Relaxed crystal structures

Sr2CoO3Cl (P4/nmm), relaxed in PBE:
{"group": "P4/nmm", "origin": 2, "cell": {"a": 3.897, "c": 14.827}, "sites": [["Sr", "2c", 0.25, 0.25, 0.0976], ["Sr", "2c", 0.25, 0.25, 0.3351], ["Co", "2c", 0.25, 0.25, 0.8041], ["O", "2c", 0.25, 0.25, 0.9287], ["O", "4f", 0.75, 0.25, 0.2226], ["Cl", "2c", 0.25, 0.25, 0.5828]]}

Sr2CoO2Cl2 (I4/mmm), relaxed in PBE:
{"group": "I4/mmm", "cell": {"a": 4.036, "c": 15.637}, "sites": [["Sr", "4e", 0, 0, 0.3944], ["Co", "2a", 0, 0, 0], ["O", "4c", 0, 0.5, 0], ["Cl", "4e", 0, 0, 0.1782]]}

Sr3Co2O5Cl2 (Immm), relaxed in PBE:
{"group": "Immm", "cell": {"a": 3.814, "b": 3.86, "c": 26.025}, "sites": [["Sr", "2a", 0, 0, 0], ["Sr", "4i", 0, 0, 0.1481], ["Co", "4i", 0, 0, 0.4262], ["O", "2c", 0.5, 0.5, 0], ["O", "4j", 0.5, 0, 0.08], ["O", "4j", 0.5, 0, 0.4115], ["Cl", "4i", 0, 0, 0.3027]]}

CoBrCl (Pmm2), relaxed in PBE:
{"group": "Pmm2", "cell": {"a": 3.724, "b": 3.818, "c": 6.469}, "sites": [["Co", "1a", 0, 0, 0.5], ["Cl", "1c", 0.5, 0, 0.6989], ["Br", "1b", 0, 0.5, 0.276]]}

CoMoCl5 (C2/m), relaxed in PBE:
{"group": "C2/m", "cell": {"a": 12.218, "b": 7.093, "c": 9.366, "beta": 93.52}, "sites": [["Mo", "4i", 0.068, 0, 0.1266], ["Co", "4i", 0.7439, 0, 0.2226], ["Cl", "4g", 0, 0.269, 0], ["Cl", "8j", 0.1572, 0.2385, 0.2962], ["Cl", "4i", 0.2447, 0, 0.0186], ["Cl", "4i", 0.9221, 0, 0.2936]]}

Co2MoCl7 (Cmcm), relaxed in PBE:
{"group": "Cmcm", "cell": {"a": 7.027, "b": 10.495, "c": 14.823}, "sites": [["Mo", "4a", 0, 0, 0], ["Co", "8f", 0, 0.3649, 0.1213], ["Cl", "8f", 0, 0.2316, 0.0015], ["Cl", "16h", 0.2429, 0.9948, 0.1174], ["Cl", "4c", 0, 0.252, 0.25]]}

Co2CrCl7 (Cmcm), relaxed in PBE:
{"group": "Cmcm", "cell": {"a": 6.919, "b": 10.332, "c": 14.715}, "sites": [["Cr", "4a", 0, 0, 0], ["Co", "8f", 0, 0.3658, 0.1188], ["Cl", "8f", 0, 0.2285, 0], ["Cl", "16h", 0.2387, 0.9963, 0.1158], ["Cl", "4c", 0, 0.2546, 0.25]]}

ZnCoMoCl7 (Cmc21), relaxed in PBE:
{"group": "Cmc2_1", "cell": {"a": 7.05, "b": 10.56, "c": 14.9}, "sites": [["Mo", "4a", 0, 0.0039, 0], ["Co", "4a", 0, 0.3688, 0.1162], ["Zn", "4a", 0, 0.6409, 0.8775], ["Cl", "4a", 0, 0.2332, -0.002], ["Cl", "4a", 0, 0.7702, 1.0005], ["Cl", "8b", 0.2426, 0.9973, 0.1155], ["Cl", "8b", 0.2419, 0.004, 0.8801], ["Cl", "4a", 0, 0.2525, 0.2442]]}
